Relaxed point defects in NaIrS2 (P-3m1)

Each is one defect in a periodic cell, named by the atoms that it adds and removes. Nearby atoms may have rearranged, and its site needn't be the most stable one. Unless it was free, the lattice is the bulk crystal's, which may come from another functional.

One interstitial H atom (HIr12Na12S24, charge -1), loosely relaxed in r2SCAN:
49
Lattice="7.2756 0 -6.2658 -3.6378 6.3009 -6.2658 3.6378 6.3009 6.2658" pbc="T T T"
Ir 3.764 6.192 -9.445
Ir 5.438 9.396 -9.373
H 2.773 6.768 -8.436
S 3.707 4.125 -8.27
S 5.514 7.266 -8.252
S 1.228 7.673 -7.883
Na 3.57 6.327 -6.372
Na 5.493 3.095 -6.26
Na 5.456 9.446 -6.262
Na -0.061 6.205 -6.228
Na 7.28 12.543 -6.225
S -1.639 5.091 -4.469
S 1.849 5.218 -4.362
S 5.471 5.219 -4.363
S 3.619 2.083 -4.311
S -0.014 8.38 -4.287
S 3.646 8.417 -4.348
S 7.287 8.359 -4.338
S 7.22 2.026 -4.218
S 5.467 11.601 -4.228
Ir 1.804 3.125 -3.163
Ir 0.042 6.256 -3.162
Ir 3.641 6.292 -3.191
Ir 7.271 6.259 -3.155
Ir 3.588 0.008 -3.094
Ir 5.392 3.156 -3.1
Ir 1.82 9.425 -3.136
Ir 5.471 9.441 -3.149
S 1.732 1.022 -1.974
S 0.005 4.15 -1.992
S 3.585 4.246 -1.996
S 1.839 7.319 -1.988
S 5.457 7.324 -1.998
S 9.088 7.287 -1.97
S -0.012 10.46 -1.956
S 3.646 10.475 -1.968
S 7.243 4.178 -1.949
Na 1.853 3.053 -0.007
Na 0.006 6.247 -0.028
Na 3.638 6.27 -0.022
Na 7.303 6.273 0.014
Na 1.855 9.377 -0.042
Na 5.471 9.429 -0.039
Na 5.432 3.254 0.071
S 1.797 5.177 1.937
S 3.659 8.326 1.917
S 5.468 5.22 1.951
Ir 3.62 6.246 3.108
Ir 1.85 9.371 3.097

One interstitial H atom (HIr12Na12S24, atomic moments summing to 0.8 μB), loosely relaxed in r2SCAN:
49
Lattice="7.2756 0 -6.2658 -3.6378 6.3009 -6.2658 3.6378 6.3009 6.2658" pbc="T T T"
Ir 3.737 6.206 -9.456
Ir 5.445 9.407 -9.389
S 3.683 4.133 -8.262
H 2.726 6.788 -8.259
S 5.5 7.284 -8.25
S 1.383 7.573 -8.014
Na 5.481 3.096 -6.276
Na 3.691 6.253 -6.28
Na 5.461 9.434 -6.269
Na 7.255 12.56 -6.265
Na -0.078 6.226 -6.234
S -1.715 5.145 -4.385
S 1.841 5.222 -4.355
S 7.242 2.041 -4.252
S 3.616 2.083 -4.33
S 5.473 5.211 -4.34
S -0.009 8.38 -4.305
S 3.645 8.396 -4.339
S 7.279 8.362 -4.327
S 5.461 11.571 -4.26
Ir 1.805 3.126 -3.164
Ir 0.027 6.255 -3.168
Ir 3.642 6.285 -3.174
Ir 7.269 6.26 -3.152
Ir 5.41 3.145 -3.118
Ir 1.82 9.425 -3.145
Ir 5.461 9.432 -3.147
S 1.754 1.028 -1.979
S 0.006 4.156 -1.99
S 3.595 4.219 -1.99
S 7.254 4.17 -1.955
S 1.829 7.32 -1.997
S 5.454 7.323 -1.99
S 9.086 7.3 -1.984
S -0.007 10.465 -1.968
S 3.635 10.474 -1.968
Na 1.822 3.089 -0.001
Na 0.015 6.26 -0.023
Na 3.635 6.277 -0.022
Na 7.292 6.272 -0.006
Na 1.822 9.384 -0.036
Na 5.466 9.425 -0.038
Na 5.44 3.232 0.054
S 1.806 5.194 1.944
S 5.464 5.221 1.947
S 3.652 8.344 1.919
Ir 3.624 6.256 3.108
Ir 1.845 9.391 3.095
Ir 7.231 6.296 3.15
